Relaxed structures from a DFT study of these cases:
- a 2-atom Ag cluster on bare TiN(111), ending in Ti
- a single Ag adatom on bare TiN(111), ending in Ti
- a 3-atom Ag cluster on bare TiN(111), ending in Ti
- a 4-atom Ag cluster on bare TiN(111), ending in Ti
- a 5-atom Ag cluster on bare TiN(111), ending in Ti
- a 6-atom Ag cluster on bare TiN(111), ending in Ti

They can include metastable forms and reference structures, such as a clean host or a free molecule. Learned potentials proposed many of the starting structures, and made any amorphous part.

A slab (Ag6N36O12Ti48), relaxed in PBEsol with the first 48 atoms held:
102
Lattice="10.3475 0 0 -5.1737 8.9612 0 0 0 26.7" pbc="T T F"
O 1.725 0 2
O 6.898 0 2
O -0.862 1.494 2
O 4.311 1.494 2
O 1.725 2.987 2
O 6.898 2.987 2
O -0.862 4.481 2
O 4.311 4.481 2
O -3.449 5.974 2
O 1.725 5.974 2
O -0.862 7.468 2
O 4.311 7.468 2
Ti 3.449 0 2.95
Ti 8.623 0 2.95
Ti 0.862 1.494 2.95
Ti 6.036 1.494 2.95
Ti -1.725 2.987 2.95
Ti 3.449 2.987 2.95
Ti 0.862 4.481 2.95
Ti 6.036 4.481 2.95
Ti -1.725 5.974 2.95
Ti 3.449 5.974 2.95
Ti -4.312 7.468 2.95
Ti 0.862 7.468 2.95
N 0 0 4.17
N 5.174 0 4.17
N 2.587 1.494 4.17
N 7.761 1.494 4.17
N 0 2.987 4.17
N 5.174 2.987 4.17
N -2.587 4.481 4.17
N 2.587 4.481 4.17
N 0 5.974 4.17
N 5.174 5.974 4.17
N -2.587 7.468 4.17
N 2.587 7.468 4.17
Ti 1.725 0 5.389
Ti 6.898 0 5.389
Ti -0.862 1.494 5.389
Ti 4.311 1.494 5.389
Ti 1.725 2.987 5.389
Ti 6.898 2.987 5.389
Ti -0.862 4.481 5.389
Ti 4.311 4.481 5.389
Ti -3.449 5.974 5.389
Ti 1.725 5.974 5.389
Ti -0.862 7.468 5.389
Ti 4.311 7.468 5.389
N 3.451 0.002 6.609
N 8.624 0.005 6.609
N 0.865 1.492 6.609
N 6.039 1.497 6.609
N -1.724 2.989 6.608
N 3.451 2.986 6.609
N 0.865 4.48 6.61
N 6.033 4.483 6.609
N -1.726 5.976 6.61
N 3.45 5.977 6.609
N 0.865 7.472 6.611
N 6.034 7.469 6.609
Ti 0.001 0.002 7.84
Ti 5.169 0.007 7.835
Ti 2.594 1.484 7.839
Ti 7.767 1.505 7.84
Ti -0.005 2.984 7.833
Ti 5.175 2.989 7.84
Ti 2.595 4.483 7.835
Ti 7.76 4.475 7.833
Ti 0.001 5.976 7.827
Ti 5.162 5.975 7.839
Ti -2.588 7.476 7.834
Ti 2.595 7.467 7.834
N 6.904 0.01 9.038
N 1.731 2.983 9.038
N -0.865 4.477 9.044
N 1.735 5.977 9.045
N 6.892 5.977 9.038
N -0.865 7.479 9.045
N 1.73 0.001 9.072
N -0.861 1.501 9.07
N 4.313 1.492 9.07
N 6.904 2.992 9.07
N 4.309 4.486 9.072
N 4.309 7.469 9.07
Ti 8.626 0.015 10.143
Ti 0.873 1.493 10.141
Ti 6.047 1.504 10.144
Ti 3.453 2.982 10.142
Ti 0.871 4.477 10.136
Ti 6.03 4.489 10.141
Ti -1.732 5.98 10.136
Ti 0.87 7.481 10.137
Ti 6.03 7.468 10.142
Ti 3.453 0.008 10.16
Ti -1.721 2.994 10.158
Ti 3.454 5.982 10.16
Ag 1.675 3.077 12.279
Ag -0.838 4.524 12.336
Ag -3.346 5.977 12.279
Ag 1.682 5.976 12.339
Ag -0.838 7.433 12.339
Ag 1.677 8.877 12.281

A slab (Ag6N36O12Ti48), relaxed in PBEsol with the first 48 atoms held:
102
Lattice="10.3475 0 0 -5.1737 8.9612 0 0 0 26.7" pbc="T T F"
O 1.725 0 2
O 6.898 0 2
O -0.862 1.494 2
O 4.311 1.494 2
O 1.725 2.987 2
O 6.898 2.987 2
O -0.862 4.481 2
O 4.311 4.481 2
O -3.449 5.974 2
O 1.725 5.974 2
O -0.862 7.468 2
O 4.311 7.468 2
Ti 3.449 0 2.95
Ti 8.623 0 2.95
Ti 0.862 1.494 2.95
Ti 6.036 1.494 2.95
Ti -1.725 2.987 2.95
Ti 3.449 2.987 2.95
Ti 0.862 4.481 2.95
Ti 6.036 4.481 2.95
Ti -1.725 5.974 2.95
Ti 3.449 5.974 2.95
Ti -4.312 7.468 2.95
Ti 0.862 7.468 2.95
N 0 0 4.17
N 5.174 0 4.17
N 2.587 1.494 4.17
N 7.761 1.494 4.17
N 0 2.987 4.17
N 5.174 2.987 4.17
N -2.587 4.481 4.17
N 2.587 4.481 4.17
N 0 5.974 4.17
N 5.174 5.974 4.17
N -2.587 7.468 4.17
N 2.587 7.468 4.17
Ti 1.725 0 5.389
Ti 6.898 0 5.389
Ti -0.862 1.494 5.389
Ti 4.311 1.494 5.389
Ti 1.725 2.987 5.389
Ti 6.898 2.987 5.389
Ti -0.862 4.481 5.389
Ti 4.311 4.481 5.389
Ti -3.449 5.974 5.389
Ti 1.725 5.974 5.389
Ti -0.862 7.468 5.389
Ti 4.311 7.468 5.389
N 3.446 0.005 6.61
N 0.862 1.495 6.612
N 6.037 1.497 6.608
N -1.721 2.993 6.608
N 3.447 2.986 6.611
N 0.864 4.484 6.611
N 6.039 4.482 6.609
N -1.723 5.981 6.611
N 3.45 5.972 6.612
N -4.31 7.468 6.611
N 0.865 7.47 6.609
N 3.453 8.96 6.608
Ti 5.174 0.002 7.834
Ti 2.578 1.496 7.841
Ti 7.76 1.495 7.828
Ti 0.008 2.992 7.838
Ti 5.175 2.988 7.835
Ti -2.583 4.491 7.834
Ti 2.583 4.479 7.842
Ti 0.001 5.976 7.837
Ti 5.174 5.974 7.838
Ti -2.59 7.473 7.841
Ti 2.591 7.46 7.834
Ti -5.166 8.959 7.838
N -0.847 1.497 9.04
N 1.729 8.96 9.049
N 1.711 0.001 9.073
N 4.306 1.497 9.052
N 1.71 2.993 9.073
N 6.904 2.997 9.051
N -0.85 4.5 9.062
N 4.308 4.472 9.052
N -3.442 5.991 9.063
N 1.731 5.965 9.065
N -0.867 7.483 9.051
N 4.324 7.456 9.063
Ti 3.454 0.011 10.142
Ti 8.637 0.009 10.115
Ti 6.038 1.499 10.149
Ti -1.711 2.99 10.116
Ti 3.453 2.989 10.141
Ti 6.034 4.488 10.131
Ti 0.858 7.476 10.13
Ti 0.856 1.499 10.159
Ti 0.862 4.495 10.167
Ti -1.717 5.994 10.153
Ti 3.456 5.967 10.155
Ti 6.036 7.465 10.166
Ag 5.226 0.051 12.343
Ag 7.817 1.502 12.335
Ag 5.228 2.946 12.342
Ag 7.742 4.388 12.284
Ag 2.565 7.575 12.281
Ag 6.171 1.498 14.471

A slab (Ag6N36O12Ti48, net moment 0.7 μB), relaxed in PBEsol with the first 48 atoms held:
102
Lattice="10.3475 0 0 -5.1737 8.9612 0 0 0 26.7" pbc="T T F"
O 1.725 0 2
O 6.898 0 2
O -0.862 1.494 2
O 4.311 1.494 2
O 1.725 2.987 2
O 6.898 2.987 2
O -0.862 4.481 2
O 4.311 4.481 2
O -3.449 5.974 2
O 1.725 5.974 2
O -0.862 7.468 2
O 4.311 7.468 2
Ti 3.449 0 2.95
Ti 8.623 0 2.95
Ti 0.862 1.494 2.95
Ti 6.036 1.494 2.95
Ti -1.725 2.987 2.95
Ti 3.449 2.987 2.95
Ti 0.862 4.481 2.95
Ti 6.036 4.481 2.95
Ti -1.725 5.974 2.95
Ti 3.449 5.974 2.95
Ti -4.312 7.468 2.95
Ti 0.862 7.468 2.95
N 0 0 4.17
N 5.174 0 4.17
N 2.587 1.494 4.17
N 7.761 1.494 4.17
N 0 2.987 4.17
N 5.174 2.987 4.17
N -2.587 4.481 4.17
N 2.587 4.481 4.17
N 0 5.974 4.17
N 5.174 5.974 4.17
N -2.587 7.468 4.17
N 2.587 7.468 4.17
Ti 1.725 0 5.389
Ti 6.898 0 5.389
Ti -0.862 1.494 5.389
Ti 4.311 1.494 5.389
Ti 1.725 2.987 5.389
Ti 6.898 2.987 5.389
Ti -0.862 4.481 5.389
Ti 4.311 4.481 5.389
Ti -3.449 5.974 5.389
Ti 1.725 5.974 5.389
Ti -0.862 7.468 5.389
Ti 4.311 7.468 5.389
N 3.452 0.002 6.608
N 8.623 0 6.612
N 0.864 1.491 6.612
N 6.037 1.496 6.612
N -1.722 2.986 6.608
N 3.449 2.987 6.612
N 0.862 4.477 6.608
N 6.033 4.482 6.608
N -1.725 5.974 6.606
N 3.447 5.974 6.612
N 0.862 7.471 6.608
N 6.033 7.466 6.608
Ti 5.178 0.008 7.835
Ti 2.589 1.494 7.838
Ti 7.763 1.492 7.837
Ti 0.004 2.979 7.835
Ti 5.171 2.988 7.837
Ti -2.587 4.481 7.832
Ti 2.587 4.477 7.837
Ti -0.001 5.974 7.832
Ti 5.165 5.974 7.835
Ti -2.587 7.468 7.833
Ti 2.587 7.47 7.837
Ti 5.171 8.959 7.838
N 6.9 2.991 9.041
N 1.72 5.974 9.041
N -3.447 8.958 9.042
N 6.909 0.013 9.068
N 4.317 1.509 9.069
N 9.491 1.478 9.068
N 1.735 2.974 9.068
N -0.86 4.477 9.057
N 4.295 4.477 9.068
N 6.894 5.974 9.058
N -0.86 7.471 9.058
N 4.295 7.47 9.069
Ti 3.445 0.007 10.13
Ti 8.619 2.98 10.128
Ti 0.87 4.481 10.128
Ti 6.032 4.474 10.128
Ti -4.315 7.474 10.13
Ti 0.87 7.468 10.129
Ti 8.623 0 10.181
Ti 0.871 1.478 10.152
Ti 6.045 1.51 10.151
Ti 3.449 2.987 10.181
Ti -1.724 5.974 10.163
Ti 3.431 5.974 10.152
Ag -0.059 3.089 12.27
Ag -2.577 4.5 12.337
Ag -0.022 5.977 12.337
Ag 5.286 5.974 12.271
Ag -2.57 7.441 12.338
Ag -0.055 8.868 12.271

A slab (Ag6N36O12Ti48), relaxed in PBEsol with the first 48 atoms held:
102
Lattice="10.3475 0 0 -5.1737 8.9612 0 0 0 26.7" pbc="T T F"
O 1.725 0 2
O 6.898 0 2
O -0.862 1.494 2
O 4.311 1.494 2
O 1.725 2.987 2
O 6.898 2.987 2
O -0.862 4.481 2
O 4.311 4.481 2
O -3.449 5.974 2
O 1.725 5.974 2
O -0.862 7.468 2
O 4.311 7.468 2
Ti 3.449 0 2.95
Ti 8.623 0 2.95
Ti 0.862 1.494 2.95
Ti 6.036 1.494 2.95
Ti -1.725 2.987 2.95
Ti 3.449 2.987 2.95
Ti 0.862 4.481 2.95
Ti 6.036 4.481 2.95
Ti -1.725 5.974 2.95
Ti 3.449 5.974 2.95
Ti -4.312 7.468 2.95
Ti 0.862 7.468 2.95
N 0 0 4.17
N 5.174 0 4.17
N 2.587 1.494 4.17
N 7.761 1.494 4.17
N 0 2.987 4.17
N 5.174 2.987 4.17
N -2.587 4.481 4.17
N 2.587 4.481 4.17
N 0 5.974 4.17
N 5.174 5.974 4.17
N -2.587 7.468 4.17
N 2.587 7.468 4.17
Ti 1.725 0 5.389
Ti 6.898 0 5.389
Ti -0.862 1.494 5.389
Ti 4.311 1.494 5.389
Ti 1.725 2.987 5.389
Ti 6.898 2.987 5.389
Ti -0.862 4.481 5.389
Ti 4.311 4.481 5.389
Ti -3.449 5.974 5.389
Ti 1.725 5.974 5.389
Ti -0.862 7.468 5.389
Ti 4.311 7.468 5.389
N 3.449 -0.001 6.608
N 8.62 0 6.611
N 0.861 1.495 6.608
N 6.035 1.494 6.609
N 3.451 2.989 6.61
N 8.621 2.986 6.611
N 0.863 4.479 6.611
N 6.038 4.482 6.611
N -1.723 5.974 6.609
N 3.451 5.974 6.61
N -4.312 7.471 6.609
N 0.861 7.464 6.61
Ti 10.341 0.001 7.836
Ti 2.59 1.494 7.834
Ti 7.758 1.492 7.834
Ti -0.008 2.989 7.837
Ti 5.175 2.99 7.838
Ti -2.582 4.48 7.839
Ti 2.591 4.482 7.84
Ti 0.001 5.965 7.833
Ti 5.176 5.979 7.832
Ti -2.587 7.469 7.836
Ti 2.586 7.465 7.835
Ti -0.001 8.958 7.837
N 1.719 2.995 9.05
N 1.717 0.002 9.06
N 4.32 1.492 9.058
N 9.472 1.496 9.066
N 6.905 2.999 9.063
N -0.87 4.466 9.066
N 4.319 4.492 9.068
N -3.436 5.976 9.052
N 1.733 5.962 9.062
N -0.857 7.46 9.061
N 4.304 7.478 9.057
N 1.713 8.947 9.053
Ti 8.604 0 10.146
Ti 0.858 1.504 10.138
Ti 6.046 1.492 10.132
Ti 3.448 2.987 10.145
Ti 0.859 4.477 10.142
Ti -1.722 5.97 10.14
Ti 6.034 7.463 10.134
Ti 8.615 2.98 10.168
Ti 6.045 4.495 10.155
Ti 3.455 5.984 10.155
Ti 0.867 7.451 10.151
Ti -1.724 8.96 10.154
Ag 0.076 0.015 12.274
Ag 5.125 0.034 12.306
Ag 5.129 2.926 12.303
Ag 2.612 4.392 12.288
Ag -2.582 7.543 12.308
Ag 2.574 1.501 12.382

A slab (Ag6N36O12Ti48, net moment 2.5 μB), relaxed in PBEsol with the first 48 atoms held:
102
Lattice="10.3475 0 0 -5.1737 8.9612 0 0 0 26.7" pbc="T T F"
O 1.725 0 2
O 6.898 0 2
O -0.862 1.494 2
O 4.311 1.494 2
O 1.725 2.987 2
O 6.898 2.987 2
O -0.862 4.481 2
O 4.311 4.481 2
O -3.449 5.974 2
O 1.725 5.974 2
O -0.862 7.468 2
O 4.311 7.468 2
Ti 3.449 0 2.95
Ti 8.623 0 2.95
Ti 0.862 1.494 2.95
Ti 6.036 1.494 2.95
Ti -1.725 2.987 2.95
Ti 3.449 2.987 2.95
Ti 0.862 4.481 2.95
Ti 6.036 4.481 2.95
Ti -1.725 5.974 2.95
Ti 3.449 5.974 2.95
Ti -4.312 7.468 2.95
Ti 0.862 7.468 2.95
N 0 0 4.17
N 5.174 0 4.17
N 2.587 1.494 4.17
N 7.761 1.494 4.17
N 0 2.987 4.17
N 5.174 2.987 4.17
N -2.587 4.481 4.17
N 2.587 4.481 4.17
N 0 5.974 4.17
N 5.174 5.974 4.17
N -2.587 7.468 4.17
N 2.587 7.468 4.17
Ti 1.725 0 5.389
Ti 6.898 0 5.389
Ti -0.862 1.494 5.389
Ti 4.311 1.494 5.389
Ti 1.725 2.987 5.389
Ti 6.898 2.987 5.389
Ti -0.862 4.481 5.389
Ti 4.311 4.481 5.389
Ti -3.449 5.974 5.389
Ti 1.725 5.974 5.389
Ti -0.862 7.468 5.389
Ti 4.311 7.468 5.389
N 8.624 0.005 6.613
N 0.862 1.493 6.608
N 6.037 1.487 6.614
N 3.452 2.982 6.606
N 8.618 2.987 6.612
N 0.857 4.481 6.606
N 6.038 4.479 6.612
N -1.73 5.972 6.614
N 3.453 5.981 6.611
N -4.308 7.472 6.613
N 0.86 7.469 6.612
N -1.722 8.957 6.612
Ti 0.004 0.007 7.842
Ti 2.58 1.487 7.834
Ti -0.002 2.978 7.834
Ti 5.186 2.982 7.834
Ti 2.585 4.478 7.817
Ti 7.752 4.48 7.849
Ti -0.011 5.982 7.834
Ti 5.187 5.976 7.833
Ti 2.582 7.48 7.833
Ti 0.004 8.953 7.849
Ti 7.756 1.493 7.851
Ti -2.585 7.463 7.851
N 1.72 2.979 9.05
N 4.323 4.485 9.018
N 1.722 5.987 9.018
N 4.316 7.476 9.045
N 6.898 0.005 9.085
N 4.316 1.487 9.058
N 9.477 1.494 9.068
N 6.885 2.982 9.078
N -0.87 4.482 9.058
N -3.445 5.976 9.085
N -0.86 7.454 9.078
N -3.445 8.955 9.068
Ti 3.459 2.988 10.102
Ti 0.858 4.49 10.102
Ti 3.448 5.972 10.126
Ti 3.444 0.005 10.153
Ti 8.634 0.001 10.161
Ti 0.862 1.493 10.153
Ti 6.027 1.494 10.174
Ti -1.718 2.986 10.153
Ti 6.018 4.476 10.155
Ti -1.72 5.966 10.174
Ti -4.316 7.478 10.161
Ti 0.867 7.45 10.155
Ag 2.689 1.73 12.315
Ag 0.154 3.194 12.315
Ag 4.203 4.349 12.322
Ag 1.665 5.814 12.322
Ag 4.206 7.285 12.3
Ag 2.182 3.779 14.102

A slab (Ag6N36O12Ti48, net moment 2.4 μB), relaxed in PBEsol with the first 48 atoms held:
102
Lattice="10.3475 0 0 -5.1737 8.9612 0 0 0 26.7" pbc="T T F"
O 1.725 0 2
O 6.898 0 2
O -0.862 1.494 2
O 4.311 1.494 2
O 1.725 2.987 2
O 6.898 2.987 2
O -0.862 4.481 2
O 4.311 4.481 2
O -3.449 5.974 2
O 1.725 5.974 2
O -0.862 7.468 2
O 4.311 7.468 2
Ti 3.449 0 2.95
Ti 8.623 0 2.95
Ti 0.862 1.494 2.95
Ti 6.036 1.494 2.95
Ti -1.725 2.987 2.95
Ti 3.449 2.987 2.95
Ti 0.862 4.481 2.95
Ti 6.036 4.481 2.95
Ti -1.725 5.974 2.95
Ti 3.449 5.974 2.95
Ti -4.312 7.468 2.95
Ti 0.862 7.468 2.95
N 0 0 4.17
N 5.174 0 4.17
N 2.587 1.494 4.17
N 7.761 1.494 4.17
N 0 2.987 4.17
N 5.174 2.987 4.17
N -2.587 4.481 4.17
N 2.587 4.481 4.17
N 0 5.974 4.17
N 5.174 5.974 4.17
N -2.587 7.468 4.17
N 2.587 7.468 4.17
Ti 1.725 0 5.389
Ti 6.898 0 5.389
Ti -0.862 1.494 5.389
Ti 4.311 1.494 5.389
Ti 1.725 2.987 5.389
Ti 6.898 2.987 5.389
Ti -0.862 4.481 5.389
Ti 4.311 4.481 5.389
Ti -3.449 5.974 5.389
Ti 1.725 5.974 5.389
Ti -0.862 7.468 5.389
Ti 4.311 7.468 5.389
N 3.45 0.005 6.607
N 8.618 0.002 6.612
N 0.862 1.494 6.612
N 6.039 1.498 6.61
N -1.72 2.985 6.613
N 3.454 2.989 6.614
N 0.865 4.476 6.611
N 6.036 4.481 6.613
N -1.724 5.969 6.606
N 3.444 5.972 6.612
N 0.865 7.467 6.607
N 6.028 7.468 6.61
Ti 10.334 0.004 7.836
Ti 2.586 1.505 7.835
Ti 7.766 1.501 7.849
Ti 0.004 2.981 7.846
Ti 5.178 2.993 7.846
Ti 2.592 4.472 7.849
Ti 7.76 4.468 7.834
Ti 0.004 5.977 7.83
Ti 5.161 5.969 7.836
Ti -2.588 7.467 7.82
Ti 2.591 7.468 7.844
Ti 0.004 8.958 7.83
N 1.711 0.001 9.024
N 6.885 5.973 9.023
N -0.869 7.467 9.041
N 6.908 0.011 9.063
N -0.865 1.504 9.077
N 4.316 1.501 9.054
N 1.737 2.978 9.079
N 6.911 2.996 9.079
N -0.858 4.473 9.054
N 4.309 4.47 9.077
N 1.734 5.963 9.063
N 4.304 7.468 9.072
Ti 3.446 0.009 10.103
Ti -1.728 5.964 10.102
Ti 0.855 7.468 10.13
Ti 6.029 7.468 10.148
Ti 8.623 0.001 10.162
Ti 0.87 1.474 10.151
Ti 6.033 1.488 10.155
Ti -1.714 3.001 10.174
Ti 3.459 2.973 10.174
Ti 0.86 4.486 10.155
Ti 6.045 4.501 10.152
Ti 3.449 5.973 10.162
Ag -3.205 6.005 12.313
Ag -0.181 5.999 12.323
Ag 2.371 7.466 12.302
Ag -3.207 8.934 12.313
Ag -0.178 8.939 12.323
Ag -1.679 7.471 14.1

A slab (Ag6N36O12Ti48, net moment 3.9 μB), relaxed in r2SCAN+rVV10 with the first 48 atoms held:
102
Lattice="10.3475 0 0 -5.1737 8.9612 0 0 0 26.7" pbc="T T F"
O 1.725 0 2
O 6.898 0 2
O -0.862 1.494 2
O 4.311 1.494 2
O 1.725 2.987 2
O 6.898 2.987 2
O -0.862 4.481 2
O 4.311 4.481 2
O -3.449 5.974 2
O 1.725 5.974 2
O -0.862 7.468 2
O 4.311 7.468 2
Ti 3.449 0 2.95
Ti 8.623 0 2.95
Ti 0.862 1.494 2.95
Ti 6.036 1.494 2.95
Ti -1.725 2.987 2.95
Ti 3.449 2.987 2.95
Ti 0.862 4.481 2.95
Ti 6.036 4.481 2.95
Ti -1.725 5.974 2.95
Ti 3.449 5.974 2.95
Ti -4.312 7.468 2.95
Ti 0.862 7.468 2.95
N 0 0 4.17
N 5.174 0 4.17
N 2.587 1.494 4.17
N 7.761 1.494 4.17
N 0 2.987 4.17
N 5.174 2.987 4.17
N -2.587 4.481 4.17
N 2.587 4.481 4.17
N 0 5.974 4.17
N 5.174 5.974 4.17
N -2.587 7.468 4.17
N 2.587 7.468 4.17
Ti 1.725 0 5.389
Ti 6.898 0 5.389
Ti -0.862 1.494 5.389
Ti 4.311 1.494 5.389
Ti 1.725 2.987 5.389
Ti 6.898 2.987 5.389
Ti -0.862 4.481 5.389
Ti 4.311 4.481 5.389
Ti -3.449 5.974 5.389
Ti 1.725 5.974 5.389
Ti -0.862 7.468 5.389
Ti 4.311 7.468 5.389
N 3.451 0.001 6.624
N 8.623 0 6.627
N 0.863 1.493 6.627
N 6.036 1.494 6.627
N -1.723 2.986 6.624
N 3.449 2.987 6.627
N 0.862 4.479 6.624
N 6.034 4.482 6.624
N -1.724 5.974 6.623
N 3.448 5.974 6.627
N 0.862 7.47 6.624
N 6.034 7.467 6.624
Ti 5.175 0.004 7.861
Ti 10.346 0.001 7.863
Ti 2.587 1.496 7.863
Ti 7.761 1.491 7.863
Ti 0.002 2.984 7.861
Ti 5.172 2.987 7.863
Ti -2.586 4.482 7.863
Ti 2.589 4.479 7.863
Ti -0.002 5.974 7.863
Ti 5.17 5.974 7.861
Ti -2.586 7.466 7.863
Ti 2.589 7.469 7.863
N 6.905 0.01 9.087
N -0.857 1.483 9.087
N 4.317 1.504 9.087
N 1.731 2.977 9.087
N 6.9 2.991 9.065
N -0.86 4.477 9.09
N 4.299 4.48 9.087
N 1.721 5.974 9.065
N 6.893 5.974 9.09
N -0.86 7.472 9.09
N 4.299 7.468 9.087
N -3.447 8.958 9.065
Ti 3.441 0.01 10.184
Ti 8.623 0 10.245
Ti 0.875 1.471 10.209
Ti 6.049 1.516 10.209
Ti 3.449 2.987 10.245
Ti 8.616 2.978 10.184
Ti 0.874 4.482 10.184
Ti 6.032 4.47 10.184
Ti -1.725 5.975 10.226
Ti 3.423 5.974 10.209
Ti -4.316 7.479 10.184
Ti 0.875 7.466 10.184
Ag -0.049 3.073 12.348
Ag 5.271 5.975 12.346
Ag -0.049 8.879 12.347
Ag -2.584 4.487 12.416
Ag -0.007 5.976 12.416
Ag -2.58 7.456 12.417

A slab (Ag6N36O12Ti48, net moment 3.3 μB), relaxed in RPBE with the first 48 atoms held:
102
Lattice="10.3475 0 0 -5.1737 8.9612 0 0 0 26.7" pbc="T T F"
O 1.725 0 2
O 6.898 0 2
O -0.862 1.494 2
O 4.311 1.494 2
O 1.725 2.987 2
O 6.898 2.987 2
O -0.862 4.481 2
O 4.311 4.481 2
O -3.449 5.974 2
O 1.725 5.974 2
O -0.862 7.468 2
O 4.311 7.468 2
Ti 3.449 0 2.95
Ti 8.623 0 2.95
Ti 0.862 1.494 2.95
Ti 6.036 1.494 2.95
Ti -1.725 2.987 2.95
Ti 3.449 2.987 2.95
Ti 0.862 4.481 2.95
Ti 6.036 4.481 2.95
Ti -1.725 5.974 2.95
Ti 3.449 5.974 2.95
Ti -4.312 7.468 2.95
Ti 0.862 7.468 2.95
N 0 0 4.17
N 5.174 0 4.17
N 2.587 1.494 4.17
N 7.761 1.494 4.17
N 0 2.987 4.17
N 5.174 2.987 4.17
N -2.587 4.481 4.17
N 2.587 4.481 4.17
N 0 5.974 4.17
N 5.174 5.974 4.17
N -2.587 7.468 4.17
N 2.587 7.468 4.17
Ti 1.725 0 5.389
Ti 6.898 0 5.389
Ti -0.862 1.494 5.389
Ti 4.311 1.494 5.389
Ti 1.725 2.987 5.389
Ti 6.898 2.987 5.389
Ti -0.862 4.481 5.389
Ti 4.311 4.481 5.389
Ti -3.449 5.974 5.389
Ti 1.725 5.974 5.389
Ti -0.862 7.468 5.389
Ti 4.311 7.468 5.389
N 3.451 -0.001 6.658
N 8.623 0 6.66
N 0.863 1.493 6.66
N 6.037 1.495 6.66
N -1.723 2.988 6.658
N 3.449 2.987 6.66
N 0.861 4.48 6.658
N 6.036 4.483 6.658
N -1.724 5.974 6.658
N 3.448 5.974 6.66
N 0.861 7.469 6.658
N 6.036 7.466 6.658
Ti 5.176 0.004 7.914
Ti 2.59 1.494 7.915
Ti 7.764 1.494 7.915
Ti 0.002 2.984 7.914
Ti 5.172 2.991 7.915
Ti -2.585 4.483 7.922
Ti 2.585 4.478 7.915
Ti -0.003 5.974 7.921
Ti 5.17 5.974 7.914
Ti -2.585 7.465 7.921
Ti 2.585 7.471 7.915
Ti 5.172 8.958 7.915
N 6.904 2.996 9.148
N 1.715 5.974 9.148
N -3.444 8.953 9.148
N 6.907 0.011 9.165
N 4.316 1.507 9.165
N 9.49 1.48 9.165
N 1.734 2.976 9.165
N -0.862 4.48 9.172
N 4.298 4.479 9.165
N 6.897 5.974 9.172
N -0.862 7.469 9.172
N 4.298 7.47 9.165
Ti 3.45 0.009 10.289
Ti 8.623 0 10.332
Ti 0.875 1.472 10.289
Ti 6.049 1.516 10.289
Ti 3.449 2.987 10.332
Ti 8.625 2.978 10.29
Ti 0.869 4.474 10.29
Ti 6.028 4.478 10.29
Ti -1.724 5.975 10.337
Ti 3.424 5.974 10.289
Ti 0.869 7.474 10.289
Ti 6.028 7.471 10.289
Ag 5.187 0.025 12.545
Ag 0.017 2.957 12.549
Ag 5.139 5.975 12.547
Ag 7.735 4.438 12.602
Ag 0.057 5.976 12.601
Ag -2.614 7.515 12.602

A slab (Ag6N36O12Ti48, net moment 5.6 μB), relaxed in r2SCAN+rVV10 with the first 48 atoms held:
102
Lattice="10.3475 0 0 -5.1737 8.9612 0 0 0 26.7" pbc="T T F"
O 1.725 0 2
O 6.898 0 2
O -0.862 1.494 2
O 4.311 1.494 2
O 1.725 2.987 2
O 6.898 2.987 2
O -0.862 4.481 2
O 4.311 4.481 2
O -3.449 5.974 2
O 1.725 5.974 2
O -0.862 7.468 2
O 4.311 7.468 2
Ti 3.449 0 2.95
Ti 8.623 0 2.95
Ti 0.862 1.494 2.95
Ti 6.036 1.494 2.95
Ti -1.725 2.987 2.95
Ti 3.449 2.987 2.95
Ti 0.862 4.481 2.95
Ti 6.036 4.481 2.95
Ti -1.725 5.974 2.95
Ti 3.449 5.974 2.95
Ti -4.312 7.468 2.95
Ti 0.862 7.468 2.95
N 0 0 4.17
N 5.174 0 4.17
N 2.587 1.494 4.17
N 7.761 1.494 4.17
N 0 2.987 4.17
N 5.174 2.987 4.17
N -2.587 4.481 4.17
N 2.587 4.481 4.17
N 0 5.974 4.17
N 5.174 5.974 4.17
N -2.587 7.468 4.17
N 2.587 7.468 4.17
Ti 1.725 0 5.389
Ti 6.898 0 5.389
Ti -0.862 1.494 5.389
Ti 4.311 1.494 5.389
Ti 1.725 2.987 5.389
Ti 6.898 2.987 5.389
Ti -0.862 4.481 5.389
Ti 4.311 4.481 5.389
Ti -3.449 5.974 5.389
Ti 1.725 5.974 5.389
Ti -0.862 7.468 5.389
Ti 4.311 7.468 5.389
N 8.623 0.003 6.628
N 0.862 1.494 6.623
N 6.037 1.489 6.63
N 3.451 2.984 6.623
N 8.62 2.987 6.628
N 0.859 4.48 6.623
N 6.038 4.481 6.627
N -1.729 5.973 6.63
N 3.451 5.978 6.625
N -4.309 7.47 6.628
N 0.862 7.469 6.627
N -1.723 8.959 6.628
Ti 2.585 4.478 7.847
Ti 0.003 0.005 7.867
Ti 2.58 1.489 7.862
Ti 7.757 1.493 7.876
Ti -0.001 2.979 7.861
Ti 5.185 2.983 7.859
Ti 7.756 4.482 7.873
Ti -0.01 5.982 7.859
Ti 5.182 5.976 7.859
Ti -2.585 7.465 7.876
Ti 2.584 7.476 7.859
Ti 0.004 8.958 7.873
N 4.321 4.485 9.048
N 1.723 5.985 9.048
N 6.899 0.007 9.103
N 4.314 1.489 9.082
N 9.477 1.494 9.089
N 1.718 2.975 9.081
N 6.887 2.985 9.093
N -0.867 4.48 9.082
N -3.444 5.978 9.103
N -0.859 7.457 9.093
N 4.315 7.474 9.073
N -3.445 8.954 9.089
Ti 3.446 0.001 10.211
Ti 8.635 0.001 10.218
Ti 0.856 1.483 10.205
Ti 6.026 1.496 10.242
Ti -1.723 2.985 10.211
Ti 3.459 2.989 10.156
Ti 0.859 4.49 10.156
Ti 6.021 4.476 10.21
Ti -1.718 5.967 10.242
Ti 3.447 5.971 10.187
Ti -4.317 7.479 10.218
Ti 0.866 7.452 10.21
Ag 2.689 1.735 12.393
Ag 0.158 3.196 12.393
Ag 4.209 4.343 12.405
Ag 1.657 5.816 12.405
Ag 4.211 7.295 12.384
Ag 2.184 3.783 14.217
